Relaxed structures: P-6m2 TaN(10-10) on P63/m Nb3Se4(10-10)

13 cells of TaN(10-10) on 3 of Nb3Se4(10-10), with [2-429] along [1-210]; the film is strained by −0.8% and −3.8% in the plane and +1.1% along its normal. The learned potential PET-MAD placed the film on the substrate, for up to three pairs of terminations. DFT then relaxed up to 6 Å on each side of the interface, with the rest of the substrate held and the rest of the film rigid, and the same atoms of each slab alone.

The interface (65 N, 36 Nb, 48 Se and 65 Ta atoms), relaxed in r2SCAN+rVV10:
214
Lattice="0 10.063 0 -10.4088 0 0 0 0 43.2" pbc="T T F"
Se -9.54 1.86 7.149
Se -6.07 1.86 7.149
Se -2.6 1.86 7.149
Se -7.804 4.972 7.473
Se -4.334 4.972 7.473
Se -0.865 4.972 7.473
Se -7.804 8.7 7.672
Se -4.335 8.7 7.672
Se -0.865 8.7 7.672
Nb -9.538 6.86 8.226
Nb -6.068 6.86 8.226
Nb -2.599 6.86 8.226
Nb -7.805 1.245 8.94
Nb -4.336 1.245 8.94
Nb -0.866 1.245 8.94
Nb -9.543 3.576 9.078
Nb -6.073 3.576 9.078
Nb -2.603 3.576 9.078
Nb -7.806 7.922 10.196
Nb -4.336 7.922 10.196
Nb -0.867 7.922 10.196
Se -9.54 9.981 10.522
Se -6.07 9.981 10.522
Se -2.601 9.981 10.522
Se -9.54 6.017 10.608
Se -6.07 6.017 10.608
Se -2.601 6.017 10.608
Se -7.807 2.945 10.895
Se -4.338 2.945 10.895
Se -0.868 2.945 10.895
Nb -7.807 0.666 12.497
Nb -4.337 0.666 12.497
Nb -0.867 0.666 12.497
Se -7.807 8.146 12.902
Se -4.337 8.146 12.902
Se -0.867 8.146 12.902
Se -9.541 1.917 13.947
Se -6.072 1.917 13.947
Se -2.602 1.917 13.947
Nb -9.541 9.397 14.352
Nb -6.072 9.397 14.352
Nb -2.602 9.397 14.352
Se -9.541 7.041 15.86
Se -6.072 7.041 15.86
Se -2.602 7.041 15.86
Se -7.807 0 16.329
Se -4.337 0 16.329
Se -0.867 0 16.329
Se -7.807 3.927 16.383
Se -4.337 3.927 16.383
Se -0.867 3.927 16.383
Nb -9.541 2.046 16.741
Nb -6.072 2.046 16.741
Nb -2.602 2.046 16.741
Nb -7.807 6.411 17.669
Nb -4.337 6.411 17.669
Nb -0.867 6.411 17.669
Nb -9.537 8.683 17.889
Nb -6.083 8.689 17.879
Nb -2.592 8.683 17.888
Nb -7.797 2.976 18.834
Nb -4.313 2.985 18.821
Nb -0.869 2.982 18.839
Se -9.536 1.111 19.199
Se -6.059 1.112 19.192
Se -2.587 1.102 19.191
Se -9.55 5.007 19.236
Se -6.09 5.024 19.198
Se -2.57 5.023 19.215
Se -7.807 8.059 19.698
Se -4.348 8.083 19.679
Se -0.855 8.054 19.696
Nb -4.356 5.722 21.05
Nb -7.832 5.665 21.177
Nb -0.842 5.662 21.209
Se -4.239 3.148 21.62
Se -7.717 3.1 21.683
Se -0.849 3.113 21.84
Se -2.635 6.978 22.448
Se -6.05 6.9 22.55
Se -9.54 6.986 22.583
Nb -5.92 4.383 23.028
Nb -9.449 4.461 23.1
Nb -2.707 4.489 23.185
N -2.039 3.605 25.027
N -6.828 0.486 25.144
N -0.432 1.25 25.141
N -4.443 2.023 25.131
N -8.477 2.841 25.062
N -6.034 4.342 25.076
N -9.981 5.094 25.093
N -3.562 5.82 25.068
N -7.604 6.671 25.202
N -1.198 7.439 25.173
N -5.204 8.229 25.172
N -9.215 9.011 25.165
N -2.818 9.762 25.156
Ta -4.817 0.084 25.791
Ta -8.83 0.86 25.772
Ta -2.42 1.615 25.768
Ta -6.429 2.375 25.798
Ta -0.014 3.161 25.811
Ta -4.03 3.941 25.821
Ta -8.016 4.744 25.844
Ta -1.593 5.531 25.829
Ta -5.617 6.309 25.777
Ta -9.608 7.077 25.761
Ta -3.207 7.836 25.761
Ta -7.218 8.613 25.799
Ta -0.809 9.38 25.794
N -1.619 0.474 27.529
N -5.622 1.25 27.535
N -9.623 2.025 27.527
N -3.214 2.797 27.524
N -7.218 3.568 27.527
N -0.813 4.344 27.528
N -4.817 5.122 27.519
N -8.822 5.896 27.54
N -2.415 6.666 27.53
N -6.408 7.445 27.541
N -0.006 8.218 27.535
N -4.01 8.987 27.531
N -8.02 9.768 27.533
Ta -10.02 0.089 28.392
Ta -3.614 0.862 28.389
Ta -7.62 1.636 28.39
Ta -1.216 2.408 28.388
Ta -5.217 3.184 28.392
Ta -9.222 3.958 28.397
Ta -2.816 4.732 28.395
Ta -6.815 5.511 28.394
Ta -0.409 6.284 28.393
Ta -4.414 7.056 28.387
Ta -8.418 7.832 28.394
Ta -2.014 8.602 28.391
Ta -6.015 9.378 28.396
N -6.817 0.476 30.105
N -0.411 1.25 30.105
N -4.415 2.024 30.105
N -8.418 2.799 30.105
N -2.013 3.573 30.105
N -6.016 4.347 30.105
N -10.02 5.121 30.105
N -3.614 5.895 30.105
N -7.618 6.669 30.105
N -1.212 7.443 30.105
N -5.215 8.217 30.105
N -9.219 8.991 30.105
N -2.813 9.765 30.105
Ta -4.818 0.088 30.969
Ta -8.821 0.862 30.969
Ta -2.416 1.636 30.969
Ta -6.419 2.41 30.969
Ta -0.013 3.184 30.969
Ta -4.017 3.958 30.969
Ta -8.02 4.732 30.969
Ta -1.615 5.506 30.969
Ta -5.618 6.28 30.969
Ta -9.622 7.054 30.969
Ta -3.216 7.829 30.969
Ta -7.22 8.603 30.969
Ta -0.814 9.377 30.969
N -1.615 0.474 32.662
N -5.619 1.248 32.662
N -9.622 2.022 32.662
N -3.217 2.796 32.662
N -7.22 3.57 32.662
N -0.815 4.344 32.662
N -4.818 5.118 32.662
N -8.822 5.893 32.662
N -2.416 6.667 32.662
N -6.42 7.441 32.662
N -0.014 8.215 32.662
N -4.018 8.989 32.662
N -8.021 9.763 32.662
Ta -10.02 0.086 33.526
Ta -3.615 0.86 33.526
Ta -7.618 1.634 33.526
Ta -1.213 2.408 33.526
Ta -5.216 3.182 33.526
Ta -9.22 3.956 33.526
Ta -2.814 4.731 33.526
Ta -6.817 5.505 33.526
Ta -0.412 6.279 33.526
Ta -4.415 7.053 33.526
Ta -8.419 7.827 33.526
Ta -2.014 8.601 33.526
Ta -6.017 9.375 33.526
N -6.815 0.474 35.213
N -0.409 1.248 35.213
N -4.413 2.022 35.213
N -8.416 2.796 35.213
N -2.011 3.571 35.213
N -6.014 4.345 35.213
N -10.018 5.119 35.213
N -3.612 5.893 35.213
N -7.615 6.667 35.213
N -1.21 7.441 35.213
N -5.213 8.215 35.213
N -9.217 8.989 35.213
N -2.811 9.763 35.213
Ta -4.813 0.088 36.096
Ta -8.816 0.862 36.096
Ta -2.41 1.636 36.096
Ta -6.414 2.41 36.096
Ta -0.009 3.184 36.096
Ta -4.012 3.958 36.096
Ta -8.015 4.732 36.096
Ta -1.61 5.506 36.096
Ta -5.613 6.28 36.096
Ta -9.617 7.054 36.096
Ta -3.211 7.829 36.096
Ta -7.215 8.603 36.096
Ta -0.809 9.377 36.096

The strained slab of P-6m2 TaN(10-10) alone (65 N and 65 Ta atoms), relaxed in r2SCAN+rVV10:
130
Lattice="0 10.063 0 -10.4088 0 0 0 0 24" pbc="T T F"
N -6.809 0.477 6.513
N -0.404 1.251 6.513
N -4.407 2.025 6.513
N -8.411 2.799 6.513
N -2.005 3.573 6.513
N -6.008 4.347 6.513
N -10.012 5.121 6.513
N -3.606 5.895 6.513
N -7.61 6.669 6.513
N -1.204 7.443 6.513
N -5.208 8.217 6.513
N -9.211 8.992 6.513
N -2.806 9.766 6.513
Ta -4.807 0.09 7.145
Ta -8.811 0.864 7.145
Ta -2.405 1.638 7.145
Ta -6.409 2.412 7.145
Ta -0.003 3.186 7.145
Ta -4.007 3.96 7.145
Ta -8.01 4.734 7.145
Ta -1.605 5.508 7.145
Ta -5.608 6.282 7.145
Ta -9.611 7.057 7.145
Ta -3.206 7.831 7.145
Ta -7.209 8.605 7.145
Ta -0.804 9.379 7.145
N -1.605 0.477 8.903
N -5.608 1.251 8.903
N -9.612 2.025 8.903
N -3.206 2.799 8.903
N -7.21 3.573 8.903
N -0.804 4.347 8.903
N -4.808 5.121 8.903
N -8.811 5.895 8.903
N -2.406 6.67 8.903
N -6.409 7.444 8.903
N -0.004 8.218 8.903
N -4.007 8.992 8.903
N -8.01 9.766 8.903
Ta -10.012 0.09 9.767
Ta -3.607 0.864 9.767
Ta -7.61 1.638 9.767
Ta -1.204 2.412 9.767
Ta -5.208 3.186 9.767
Ta -9.211 3.96 9.767
Ta -2.806 4.734 9.767
Ta -6.809 5.509 9.767
Ta -0.404 6.283 9.767
Ta -4.407 7.057 9.767
Ta -8.411 7.831 9.767
Ta -2.005 8.605 9.767
Ta -6.009 9.379 9.767
N -6.809 0.477 11.481
N -0.403 1.252 11.481
N -4.407 2.026 11.481
N -8.41 2.8 11.481
N -2.005 3.574 11.481
N -6.008 4.348 11.481
N -10.011 5.122 11.481
N -3.606 5.896 11.481
N -7.609 6.67 11.481
N -1.204 7.444 11.481
N -5.207 8.218 11.481
N -9.211 8.992 11.481
N -2.805 9.766 11.481
Ta -4.809 0.089 12.345
Ta -8.813 0.863 12.345
Ta -2.407 1.637 12.345
Ta -6.411 2.411 12.345
Ta -0.005 3.185 12.345
Ta -4.009 3.959 12.345
Ta -8.012 4.734 12.345
Ta -1.607 5.508 12.345
Ta -5.61 6.282 12.345
Ta -9.613 7.056 12.345
Ta -3.208 7.83 12.345
Ta -7.211 8.604 12.345
Ta -0.806 9.378 12.345
N -1.607 0.475 14.039
N -5.611 1.249 14.039
N -9.614 2.023 14.039
N -3.209 2.797 14.039
N -7.212 3.571 14.039
N -0.806 4.346 14.039
N -4.81 5.12 14.039
N -8.813 5.894 14.039
N -2.408 6.668 14.039
N -6.411 7.442 14.039
N -0.006 8.216 14.039
N -4.009 8.99 14.039
N -8.013 9.764 14.039
Ta -10.012 0.087 14.902
Ta -3.607 0.861 14.902
Ta -7.61 1.635 14.902
Ta -1.204 2.409 14.902
Ta -5.208 3.183 14.902
Ta -9.211 3.958 14.902
Ta -2.806 4.732 14.902
Ta -6.809 5.506 14.902
Ta -0.404 6.28 14.902
Ta -4.407 7.054 14.902
Ta -8.411 7.828 14.902
Ta -2.005 8.602 14.902
Ta -6.009 9.376 14.902
N -6.806 0.475 16.59
N -0.401 1.25 16.59
N -4.404 2.024 16.59
N -8.408 2.798 16.59
N -2.002 3.572 16.59
N -6.006 4.346 16.59
N -10.009 5.12 16.59
N -3.604 5.894 16.59
N -7.607 6.668 16.59
N -1.202 7.442 16.59
N -5.205 8.216 16.59
N -9.209 8.99 16.59
N -2.803 9.764 16.59
Ta -4.804 0.089 17.473
Ta -8.808 0.863 17.473
Ta -2.402 1.637 17.473
Ta -6.406 2.411 17.473
Ta 0 3.185 17.473
Ta -4.004 3.959 17.473
Ta -8.007 4.734 17.473
Ta -1.601 5.507 17.473
Ta -5.605 6.282 17.473
Ta -9.608 7.056 17.473
Ta -3.203 7.83 17.473
Ta -7.206 8.604 17.473
Ta -0.801 9.378 17.473

The interface (65 N, 36 Nb, 48 Se and 65 Ta atoms), relaxed in r2SCAN+rVV10:
214
Lattice="0 10.063 0 -10.4088 0 0 0 0 43.2" pbc="T T F"
Nb -7.804 5.599 6.948
Nb -4.335 5.599 6.948
Nb -0.865 5.599 6.948
Se -7.801 3.124 7.101
Se -4.332 3.124 7.101
Se -0.862 3.124 7.101
Se -9.542 7.002 8.229
Se -6.073 7.002 8.229
Se -2.603 7.002 8.229
Nb -9.536 4.362 8.636
Nb -6.066 4.362 8.636
Nb -2.596 4.362 8.636
Se -9.541 2.028 10.152
Se -6.071 2.028 10.152
Se -2.602 2.028 10.152
Se -7.804 5.046 10.629
Se -4.335 5.046 10.629
Se -0.865 5.046 10.629
Se -7.807 8.973 10.695
Se -4.337 8.973 10.695
Se -0.868 8.973 10.695
Nb -9.542 7.095 11.05
Nb -6.073 7.095 11.05
Nb -2.603 7.095 11.05
Nb -7.805 1.397 11.96
Nb -4.335 1.397 11.96
Nb -0.866 1.397 11.96
Nb -9.541 3.652 12.188
Nb -6.072 3.652 12.188
Nb -2.602 3.652 12.188
Nb -7.807 8.017 13.115
Nb -4.337 8.017 13.115
Nb -0.867 8.017 13.115
Se -9.541 0 13.527
Se -6.072 0 13.527
Se -2.602 0 13.527
Se -9.541 6.136 13.474
Se -6.072 6.136 13.474
Se -2.602 6.136 13.474
Se -7.807 3.022 13.996
Se -4.337 3.022 13.996
Se -0.867 3.022 13.996
Nb -7.807 0.666 15.505
Nb -4.337 0.666 15.505
Nb -0.867 0.666 15.505
Se -7.807 8.146 15.91
Se -4.337 8.146 15.91
Se -0.867 8.146 15.91
Se -9.541 1.917 16.955
Se -6.072 1.917 16.955
Se -2.602 1.917 16.955
Nb -9.541 9.397 17.36
Nb -6.072 9.397 17.36
Nb -2.602 9.397 17.36
Se -9.535 7.115 18.942
Se -6.066 7.12 18.953
Se -2.6 7.13 18.953
Se -7.805 4.032 19.248
Se -7.803 0.096 19.315
Se -4.33 0.095 19.322
Se -0.872 0.096 19.319
Se -4.333 4.038 19.254
Se -0.865 4.032 19.25
Nb -9.542 2.148 19.685
Nb -6.065 2.149 19.68
Nb -2.603 2.151 19.685
Nb -7.807 6.394 20.749
Nb -0.862 6.386 20.737
Nb -4.33 6.409 20.755
Nb -9.553 8.85 20.857
Nb -2.591 8.845 20.896
Nb -6.06 8.852 20.874
Nb -7.802 3.183 21.673
Nb -4.335 3.189 21.684
Nb -0.859 3.184 21.682
Se -9.538 1.321 22.193
Se -6.067 1.325 22.188
Se -2.596 1.328 22.189
Se -9.529 5.087 22.377
Se -6.061 5.087 22.356
Se -2.594 5.103 22.366
Se -0.844 8.094 22.634
Se -7.814 8.166 22.607
Se -4.341 8.151 22.649
N -4.085 0.118 25.363
N -8.087 0.882 25.362
N -1.683 1.658 25.366
N -5.69 2.434 25.36
N -9.697 3.198 25.353
N -3.294 3.963 25.363
N -7.298 4.743 25.369
N -0.89 5.517 25.367
N -4.893 6.287 25.374
N -8.895 7.071 25.378
N -2.485 7.847 25.377
N -6.485 8.621 25.383
N -0.081 9.408 25.379
Ta -6.09 0.492 26.005
Ta -10.094 1.267 26.007
Ta -3.69 2.039 26.012
Ta -7.693 2.813 26.014
Ta -1.286 3.588 26.015
Ta -5.29 4.361 26.009
Ta -9.295 5.137 25.992
Ta -2.888 5.911 25.997
Ta -6.89 6.684 26.011
Ta -0.486 7.458 25.99
Ta -4.489 8.233 25.979
Ta -8.494 9.01 26.002
Ta -2.089 9.783 26.01
N -10.095 6.298 27.749
N -3.688 7.071 27.749
N -9.291 0.105 27.755
N -2.887 0.879 27.757
N -6.89 1.653 27.756
N -0.484 2.428 27.756
N -4.49 3.202 27.756
N -8.495 3.977 27.754
N -2.089 4.751 27.755
N -6.091 5.525 27.757
N -7.691 7.846 27.756
N -1.286 8.62 27.754
N -5.287 9.394 27.751
Ta -0.885 0.492 28.62
Ta -4.889 1.266 28.62
Ta -8.892 2.041 28.62
Ta -2.487 2.815 28.621
Ta -6.491 3.589 28.621
Ta -0.086 4.364 28.619
Ta -4.089 5.138 28.619
Ta -8.094 5.911 28.618
Ta -1.687 6.686 28.616
Ta -5.689 7.46 28.617
Ta -9.693 8.233 28.618
Ta -3.288 9.006 28.616
Ta -7.29 9.781 28.619
N -4.088 0.106 30.334
N -8.091 0.88 30.334
N -1.686 1.654 30.334
N -5.689 2.428 30.334
N -9.693 3.202 30.334
N -3.287 3.976 30.334
N -7.29 4.75 30.334
N -0.885 5.524 30.334
N -4.888 6.299 30.334
N -8.892 7.073 30.334
N -2.486 7.847 30.334
N -6.49 8.621 30.334
N -0.084 9.395 30.334
Ta -6.092 0.492 31.199
Ta -10.095 1.266 31.199
Ta -3.69 2.04 31.199
Ta -7.693 2.814 31.199
Ta -1.288 3.588 31.199
Ta -5.291 4.362 31.199
Ta -9.294 5.136 31.199
Ta -2.889 5.91 31.199
Ta -6.893 6.684 31.199
Ta -0.487 7.458 31.199
Ta -4.49 8.232 31.199
Ta -8.494 9.006 31.199
Ta -2.088 9.78 31.199
N -9.295 0.104 32.892
N -2.89 0.878 32.892
N -6.893 1.652 32.892
N -0.488 2.426 32.892
N -4.491 3.2 32.892
N -8.495 3.974 32.892
N -2.089 4.748 32.892
N -6.092 5.522 32.892
N -10.096 6.296 32.892
N -3.69 7.07 32.892
N -7.694 7.844 32.892
N -1.288 8.618 32.892
N -5.292 9.393 32.892
Ta -0.886 0.49 33.755
Ta -4.889 1.264 33.755
Ta -8.893 2.038 33.755
Ta -2.487 2.812 33.755
Ta -6.49 3.586 33.755
Ta -0.085 4.36 33.755
Ta -4.088 5.134 33.755
Ta -8.092 5.908 33.755
Ta -1.686 6.682 33.755
Ta -5.69 7.457 33.755
Ta -9.693 8.231 33.755
Ta -3.288 9.005 33.755
Ta -7.291 9.779 33.755
N -4.086 0.104 35.443
N -8.089 0.878 35.443
N -1.684 1.652 35.443
N -5.687 2.426 35.443
N -9.69 3.2 35.443
N -3.285 3.974 35.443
N -7.288 4.748 35.443
N -0.883 5.522 35.443
N -4.886 6.296 35.443
N -8.89 7.071 35.443
N -2.484 7.845 35.443
N -6.488 8.619 35.443
N -0.082 9.393 35.443
Ta -6.087 0.492 36.326
Ta -10.09 1.266 36.326
Ta -3.685 2.04 36.326
Ta -7.688 2.814 36.326
Ta -1.283 3.588 36.326
Ta -5.286 4.362 36.326
Ta -9.29 5.136 36.326
Ta -2.884 5.91 36.326
Ta -6.888 6.684 36.326
Ta -0.482 7.458 36.326
Ta -4.485 8.232 36.326
Ta -8.489 9.006 36.326
Ta -2.083 9.78 36.326
